Relaxed structures: Fm-3m ScAs(100) on I4/mmm In(101)

3 cells of ScAs(100) on 5 of In(101), with [001] along [1-3-1]; the film is strained by +4.9% and +1.2% in the plane and −1.1% along its normal. The learned potential PET-MAD placed the film on the substrate, for up to three pairs of terminations. DFT then relaxed up to 6 Å on each side of the interface, with the rest of the substrate held and the rest of the film rigid, and the same atoms of each slab alone.

The interface (15 As, 25 In and 15 Sc atoms), relaxed in r2SCAN+rVV10:
55
Lattice="4.9605 2.8819 0 -6.614 5.7638 0 0 0 38.4" pbc="T T F"
In 1.653 1.05 7.013
In -3.307 3.932 7.013
In 0 3.932 7.013
In 3.307 3.932 7.013
In -1.653 6.814 7.013
In 0 0.064 9.72
In -1.653 2.946 9.72
In 1.654 2.946 9.72
In -3.307 5.828 9.72
In 0 5.828 9.72
In 0 1.969 12.351
In 3.307 1.969 12.351
In -4.96 4.851 12.351
In -1.653 4.851 12.351
In 1.653 4.851 12.351
In 3.205 3.866 15.037
In -5.019 6.663 15.036
In -0.175 3.816 15.077
In -1.792 6.626 15.074
In -3.491 3.767 15.169
In 1.524 2.799 17.653
In -1.814 8.552 17.651
In -1.744 2.771 17.942
In -3.477 5.698 17.926
In -0.145 5.669 17.916
As -0.766 2.115 20.614
As -3.519 6.922 20.609
Sc 1.713 3.552 20.728
Sc -6.005 5.478 20.726
As 0.339 5.958 20.654
Sc -2.143 4.521 20.752
Sc -0.791 2.106 23.371
As 1.693 3.541 23.368
As -2.167 4.507 23.378
As -6.026 5.469 23.366
Sc 0.314 5.946 23.388
Sc -3.544 6.905 23.371
As -0.792 2.102 26.071
Sc 1.688 3.542 26.071
Sc -2.17 4.503 26.071
Sc -6.028 5.464 26.071
As 0.31 5.944 26.071
As -3.548 6.905 26.071
Sc -0.789 2.106 28.786
As 1.684 3.543 28.758
As -2.174 4.504 28.758
As -6.032 5.465 28.758
Sc 0.313 5.948 28.786
Sc -3.545 6.909 28.786
Sc 1.684 3.548 31.367
Sc -2.174 4.509 31.367
Sc -6.033 5.47 31.367
As -0.792 2.104 31.541
As 0.31 5.947 31.541
As -3.548 6.907 31.541

The strained slab of Fm-3m ScAs(100) alone (15 As and 15 Sc atoms), relaxed in r2SCAN+rVV10:
30
Lattice="4.9605 2.8819 0 -6.614 5.7638 0 0 0 24" pbc="T T F"
As -0.778 2.11 6.53
As 0.325 5.952 6.53
As -3.533 6.913 6.53
Sc 1.698 3.554 6.702
Sc -2.16 4.514 6.702
Sc -6.018 5.475 6.702
Sc -0.779 2.109 9.284
As 1.701 3.55 9.313
As -2.158 4.511 9.313
As -6.016 5.471 9.313
Sc 0.323 5.951 9.284
Sc -3.535 6.912 9.284
As -0.776 2.108 12
Sc 1.705 3.549 12
Sc -2.154 4.51 12
Sc -6.012 5.47 12
As 0.327 5.95 12
As -3.531 6.911 12
Sc -0.773 2.112 14.716
As 1.701 3.55 14.687
As -2.158 4.51 14.687
As -6.016 5.471 14.687
Sc 0.329 5.955 14.716
Sc -3.529 6.915 14.716
Sc 1.7 3.555 17.297
Sc -2.158 4.515 17.297
Sc -6.016 5.476 17.297
As -0.776 2.11 17.47
As 0.326 5.953 17.47
As -3.532 6.913 17.47
